Relaxed structures: In0.5625Ga0.4375As0.875P0.125/In0.9375Ga0.0625P on InP(001)

Each layer is strained to the substrate's lattice, and an alloy is one quasirandom cell.

A superlattice of the two layers (As21Ga10In38P27), relaxed in r2SCAN:
96
Lattice="8.3226 0 0 0 8.3226 0 0 0 35.0351" pbc="T T T"
Ga 4.183 8.311 0.681
In 8.303 8.319 0.683
In 4.211 4.178 0.782
In 8.263 4.183 0.78
As 2.18 0.001 2.083
As 6.146 8.247 2.165
As 2.076 4.151 2.267
P 6.236 4.255 2.334
Ga 6.222 6.26 3.634
In 2.104 2.009 3.732
In 6.217 2.073 3.688
In 2.094 6.303 3.714
As 4.285 6.333 5.142
As 8.196 6.342 5.113
As 8.309 1.976 5.246
As 4.173 1.986 5.302
In 8.279 4.197 6.641
Ga 4.21 8.267 6.65
Ga 8.274 8.28 6.623
In 4.198 4.213 6.664
As 2.071 8.204 7.945
As 6.252 8.307 8.064
As 2.078 4.273 8.151
As 6.237 4.163 8.263
In 2.102 2.023 9.489
Ga 6.234 2.019 9.493
Ga 2.041 6.296 9.503
Ga 6.279 6.291 9.512
P 8.317 6.271 10.772
As 4.168 6.351 10.843
As 8.215 2.069 10.895
As 4.282 1.97 10.971
In 8.242 4.255 12.332
In 4.238 4.208 12.364
In 8.288 8.247 12.356
Ga 4.214 8.271 12.368
As 2.184 8.305 13.738
As 2.07 4.167 13.795
P 6.249 4.29 13.925
As 6.155 8.198 13.878
In 2.094 2.059 15.309
In 6.233 2.115 15.281
Ga 6.222 6.206 15.334
In 2.104 6.251 15.339
As 8.318 2.067 16.835
As 4.261 6.228 16.811
As 8.227 6.251 16.765
As 4.17 2.087 16.862
In 4.172 4.17 18.408
In 8.312 4.176 18.362
In 4.185 8.308 18.388
In 8.299 8.304 18.383
P 2.069 4.165 19.842
P 2.079 8.318 19.829
P 6.244 0.003 19.869
P 6.254 4.157 19.858
In 2.077 2.077 21.321
In 6.245 2.084 21.324
In 2.078 6.244 21.303
In 6.244 6.238 21.311
P 4.172 2.081 22.794
P 8.311 2.08 22.799
P 0 6.243 22.76
P 4.16 6.242 22.757
In 4.182 4.182 24.24
In 8.301 4.182 24.239
In 4.183 8.303 24.241
In 8.3 8.302 24.241
P 2.078 0 25.66
P 2.079 4.163 25.658
P 6.242 4.265 25.748
P 6.244 8.221 25.751
In 2.075 2.083 27.104
In 6.246 2.083 27.106
In 2.076 6.241 27.106
Ga 6.244 6.242 27.108
P 4.159 2.081 28.542
P 4.261 6.245 28.455
P 8.221 6.237 28.473
P 0.001 2.09 28.562
In 4.178 4.184 29.954
In 8.303 4.185 29.999
In 4.174 8.303 29.961
In 8.309 8.303 29.97
P 6.238 0.002 31.431
P 2.103 4.175 31.428
P 2.084 8.313 31.42
P 6.217 4.164 31.457
In 2.106 2.08 32.9
In 6.219 2.071 32.894
In 2.105 6.247 32.9
In 6.217 6.256 32.892
P 8.309 2.114 34.325
P 8.316 6.222 34.307
P 4.179 2.003 34.419
P 4.168 6.324 34.399
